Relaxed surfaces of La3ScO6 (R-3)

Miller indices refer to the conventional cell with roughly a = 10.0 Å, c = 11.6 Å. A slab's termination, or an adsorbate's site, needn't be the most stable one. Unless it was free, the lattice is the bulk crystal's, which may come from another functional.

A (21-34) slab (30 La, 60 O and 10 Sc atoms), relaxed in r2SCAN:
100
Lattice="6.9203 0 0 0.6288 22.1712 0 0 0 25.2421" pbc="T T F"
La 7.004 7.128 8.015
O 4.421 11.195 8.048
La 4.755 3.138 8.102
O 5.91 13.556 8.078
O 6.378 4.993 8.24
La 3.589 13.479 8.237
O 1.596 21.742 8.24
O 2.272 7.535 8.294
O 2.635 2.467 8.356
Sc 6.379 11.635 8.504
O 6.768 18.035 8.473
O 4.844 0.979 8.577
O 7 9.541 8.563
La 2.567 9.926 8.581
O 3.872 15.703 8.59
Sc 2.811 0.301 8.693
O 1.569 12.069 8.738
La 6.281 15.819 8.802
La 1.694 19.475 8.785
O 3.914 20.485 8.846
La 6.583 0.421 9.959
O 4.13 4.493 9.957
O 5.71 7.083 9.954
La 5.149 18.995 9.982
La 3.282 6.729 10.264
O 1.117 15.273 10.337
Sc 6.18 4.991 10.357
O 2.856 18.078 10.37
O 2.092 0.769 10.523
O 6.586 2.949 10.518
La 2.131 3.179 10.521
O 6.229 11.641 10.514
Sc 3.203 16.029 10.537
O 7.171 20.256 10.55
O 3.433 9.228 10.583
O 3.534 13.739 10.606
O 1.269 5.526 10.772
La 5.935 9.278 10.825
O 5.276 16.513 10.861
La 1.288 12.99 11.041
O 4.607 20.046 12.124
O 5.456 0.392 12.183
La 4.732 12.5 12.199
O 0.762 8.802 12.35
O 5.855 5.136 12.446
La 7.019 16.183 12.422
La 3.051 0.096 12.553
O 3.121 2.611 12.64
Sc 2.831 9.443 12.621
O 2.486 11.593 12.583
O 2.541 16.275 12.602
Sc 6.606 20.529 12.621
O 3.176 7.293 12.659
La 2.612 18.79 12.689
La 5.564 2.703 12.82
O 6.728 13.75 12.796
O 4.9 10.084 12.892
La 0.93 6.387 13.043
O 7.127 18.494 13.059
O 1.685 21.011 13.118
La 4.375 5.896 14.201
O 0.386 2.373 14.381
La 6.648 9.608 14.418
O 4.393 13.36 14.47
O 2.129 5.147 14.636
Sc 2.46 2.857 14.706
O 6.354 7.245 14.728
O 2.23 9.658 14.659
La 3.532 15.707 14.722
O 5.997 15.937 14.725
O 3.57 18.117 14.72
O 6.041 20.801 14.693
O 2.807 0.808 14.872
O 4.545 3.613 14.905
Sc 6.403 13.895 14.885
La 2.381 12.157 14.978
O 6.873 11.803 15.288
O 1.532 14.393 15.285
La 6 18.465 15.284
La 1.143 22.062 15.26
La 6.302 3.067 16.441
O 2.377 20.572 16.397
O 4.094 6.817 16.505
Sc 2.851 18.585 16.549
La 4.597 21.583 16.457
O 1.79 3.183 16.652
Sc 6.204 7.251 16.738
La 3.096 8.96 16.662
O 5.582 9.345 16.679
O 0.818 17.907 16.665
O 5.815 0.851 16.769
O 3.391 11.351 16.948
O 3.027 16.419 16.887
La 2.073 5.407 17.005
O 6.205 13.893 17.002
O 4.695 19.315 17.002
La 0.908 15.748 17.14
O 6.673 5.33 17.164
O 1.241 7.691 17.195
La 5.579 11.758 17.227

A (0001) slab (36 La, 72 O and 12 Sc atoms), relaxed in r2SCAN:
120
Lattice="10.0066 0 0 0 17.3319 0 0 0 27.0687" pbc="T T F"
Sc 0.009 -0.001 7.836
O 8.336 0.227 8.704
O 1.033 1.312 8.742
O 3.87 12.992 8.783
O 6.87 14.298 8.819
O 0.629 15.79 8.755
O 4.218 16.224 8.822
O 8.831 4.205 8.938
O 1.857 5.502 8.888
O 9.304 7.552 9.005
La 5.835 0.418 9.235
O 6.126 10.224 9.213
La 2.444 3.421 9.271
O 5.713 6.844 9.329
La 1.75 13.531 9.255
La 7.397 12.052 9.363
O 3.01 8.907 9.485
La 6.686 4.842 9.596
Sc 4.998 14.428 9.683
Sc 9.977 5.814 9.795
La 0.784 9.085 9.899
La 7.297 8.361 10.034
La 9.05 2.283 10.135
La 3.51 6.753 10.138
La 4.067 10.871 10.055
La 8.464 15.37 10.114
O 3.935 1.496 10.225
O 1.635 11.48 10.243
O 9.432 13.267 10.216
La 2.471 17.006 10.156
O 6.663 2.435 10.295
O 4.34 4.332 10.262
O 8.837 10.411 10.344
O 0.827 3.714 10.828
O 2.971 14.737 10.831
O 6.245 16.148 10.796
O 5.727 12.789 10.884
O 8.138 5.979 10.984
O 1.114 7.072 11.118
Sc 9.978 11.727 11.536
Sc 4.963 2.806 11.586
O 9.271 1.717 12.449
O 6.855 8.392 12.427
O 4.291 10.432 12.432
O 8.861 15.864 12.414
O 1.86 17.09 12.437
O 3.831 7.149 12.522
O 0.654 9.912 12.611
O 6.093 4.22 12.768
O 8.3 11.917 12.848
O 3.349 3.065 12.911
O 1.017 12.918 12.934
O 5.616 1.315 12.967
La 0.962 3.411 13.115
La 5.864 12.157 13.14
La 6.559 16.443 13.101
La 7.575 6.196 13.205
La 2.52 14.782 13.156
La 1.569 7.646 13.312
Sc 0 0 13.534
Sc 5.003 8.666 13.534
La 8.437 9.686 13.757
La 7.487 2.55 13.913
La 4.143 5.175 13.929
La 2.432 11.136 13.863
La 3.448 0.889 13.968
La 9.045 13.921 13.953
O 8.99 4.414 14.135
O 4.39 16.017 14.102
O 1.706 5.415 14.22
O 6.658 14.267 14.158
O 3.914 13.112 14.301
O 9.353 7.42 14.458
O 6.176 10.183 14.547
O 8.146 0.242 14.631
O 5.715 6.9 14.636
O 3.152 8.94 14.642
O 0.736 15.615 14.619
O 1.145 1.468 14.655
Sc 0.029 5.605 15.533
Sc 5.043 14.526 15.483
O 8.892 10.26 15.951
O 1.868 11.353 16.085
O 7.035 2.595 16.238
O 4.28 4.543 16.185
O 9.18 13.618 16.241
O 3.762 1.184 16.272
O 1.17 6.921 16.725
O 8.371 5.852 16.825
O 5.667 13 16.807
O 3.343 14.897 16.774
O 6.072 15.836 16.844
La 7.536 0.326 16.913
O 0.574 4.065 16.852
La 6.497 10.579 16.93
La 0.957 15.049 16.934
La 1.542 1.962 16.955
La 5.939 6.461 17.014
La 2.71 8.971 17.035
La 9.222 8.246 17.17
Sc 0.03 11.518 17.274
Sc 5.008 2.904 17.386
La 3.32 12.49 17.472
O 6.997 8.425 17.583
La 2.609 5.28 17.706
O 4.294 10.488 17.74
La 8.256 3.801 17.814
La 7.563 13.911 17.798
La 4.171 16.914 17.833
O 3.881 7.108 17.856
O 0.703 9.779 18.063
O 1.176 13.126 18.131
O 5.789 1.107 18.247
O 3.136 3.034 18.25
O 8.15 11.83 18.18
O 9.378 1.542 18.314
O 6.137 4.34 18.286
O 8.974 16.02 18.326
O 1.67 17.105 18.364
Sc 9.998 0.001 19.233

A (21-34) slab (48 La, 96 O and 16 Sc atoms), relaxed in r2SCAN with the first 58 atoms held:
160
Lattice="6.9203 0 0 0.6288 22.1712 0 0 0 31.7015" pbc="T T F"
O 3.165 2.56 12.719
O 6.694 13.8 12.683
La 2.609 18.765 12.746
O 3.202 7.302 12.761
O 4.89 10.107 12.865
La 5.648 2.701 12.978
O 7.124 18.49 12.993
La 0.951 6.397 13.116
O 1.713 21.009 13.091
La 4.397 5.919 14.279
O 4.264 13.479 14.304
La 6.621 9.616 14.417
O 5.774 15.998 14.403
O 0.458 2.21 14.53
O 2.146 5.015 14.634
La 3.368 15.723 14.649
O 2.183 9.757 14.676
O 6.203 20.688 14.713
Sc 2.517 2.874 14.774
O 6.379 7.231 14.836
Sc 6.291 13.959 14.774
O 2.888 0.733 14.914
La 2.294 12.196 14.899
O 3.479 18.162 14.873
O 4.576 3.538 15.018
O 6.809 11.921 15.146
La 5.962 18.303 15.131
O 1.399 14.44 15.244
La 1.266 21.999 15.269
La 4.711 21.521 16.432
O 3.95 6.909 16.457
La 6.306 3.047 16.57
O 5.459 9.429 16.556
O 0.772 17.812 16.683
O 1.869 3.188 16.829
La 3.054 9.154 16.802
O 2.461 20.617 16.787
Sc 5.977 7.39 16.927
O 5.889 14.119 16.866
Sc 2.831 18.476 16.927
O 6.065 0.661 16.989
O 3.165 11.592 17.026
La 1.98 5.627 17.052
O 3.202 16.335 17.068
O 4.89 19.14 17.171
O 6.495 5.351 17.299
La 5.648 11.733 17.285
O 1.084 7.871 17.397
La 0.951 15.43 17.422
O 3.635 0.34 18.61
La 4.397 14.952 18.586
O 5.145 2.859 18.709
La 6.621 18.649 18.723
O 0.458 11.242 18.836
O 2.146 14.047 18.94
La 2.739 2.584 18.955
O 5.575 7.55 19.019
O 2.183 18.79 18.982
O 4.412 11.172 8.015
La 4.65 3.233 8.061
La 7.032 7.078 8.099
O 5.898 13.545 8.051
La 3.579 13.463 8.184
O 6.37 4.943 8.316
O 2.301 7.5 8.345
O 1.565 21.816 8.258
O 2.561 2.536 8.4
Sc 6.369 11.61 8.466
O 3.837 15.71 8.491
O 6.736 18.101 8.455
O 4.808 1.099 8.596
O 7.004 9.507 8.566
La 2.57 9.903 8.594
Sc 2.773 0.371 8.707
O 1.56 12.047 8.687
La 6.242 15.861 8.68
La 1.66 19.543 8.804
O 3.891 20.564 8.875
La 6.552 0.507 9.976
O 4.142 4.492 10.012
O 5.719 7.06 10.02
La 5.122 19.041 9.977
O 1.087 15.306 10.213
La 3.296 6.74 10.337
Sc 6.181 4.952 10.442
Sc 3.167 16.064 10.433
O 2.827 18.119 10.356
O 2.083 0.802 10.547
O 6.218 11.633 10.47
O 3.502 13.764 10.532
O 7.128 20.325 10.535
La 2.161 3.201 10.616
O 3.435 9.204 10.602
O 6.648 2.952 10.703
O 5.232 16.554 10.723
O 1.274 5.54 10.827
La 5.945 9.277 10.838
La 1.258 13.009 10.965
La 4.695 12.511 12.131
O 5.472 0.401 12.241
O 4.617 20.024 12.187
La 6.959 16.193 12.264
O 0.767 8.78 12.367
La 3.077 0.104 12.536
O 5.879 5.116 12.544
O 2.455 11.59 12.496
O 2.507 16.298 12.537
Sc 6.629 20.542 12.618
Sc 2.824 9.465 12.651
Sc 2.524 11.884 19.05
Sc 5.64 0.808 19.083
O 2.841 5.051 19.165
O 2.893 9.76 19.206
O 6.389 16.233 19.158
La 2.271 21.245 19.165
O 4.582 12.569 19.334
La 5.309 5.157 19.437
O 0.731 1.326 19.515
O 6.796 20.948 19.46
La 0.653 8.839 19.57
La 4.091 8.34 20.737
La 6.323 12.072 20.864
O 4.074 15.81 20.874
O 7.036 4.795 20.979
O 5.621 18.397 20.998
O 1.913 12.145 21.1
La 3.187 18.149 21.085
O 5.141 1.024 21.166
O 1.847 7.586 21.17
O 6.051 9.717 21.232
O 3.265 20.548 21.154
O 2.521 3.23 21.346
Sc 2.181 5.285 21.268
Sc 6.087 16.397 21.26
La 2.052 14.609 21.365
O 4.261 6.043 21.488
La 0.226 2.308 21.724
O 6.55 14.289 21.682
O 1.206 16.857 21.69
La 5.717 20.842 21.725
O 1.457 0.786 22.827
La 3.688 1.806 22.898
La 6.026 5.488 23.022
O 3.788 9.303 23.014
Sc 2.575 20.978 22.994
La 2.779 11.446 23.107
O 5.264 11.843 23.135
O 7.46 20.25 23.106
O 5.532 3.248 23.247
O 1.512 5.639 23.21
Sc 5.9 9.739 23.236
O 2.787 18.814 23.301
O 3.047 13.849 23.356
O 5.899 16.406 23.385
O 4.412 21.705 23.443
La 1.769 7.886 23.517
La 5.237 14.271 23.603
La 0.698 18.116 23.641
O 6.371 7.805 23.651
O 0.936 10.177 23.686
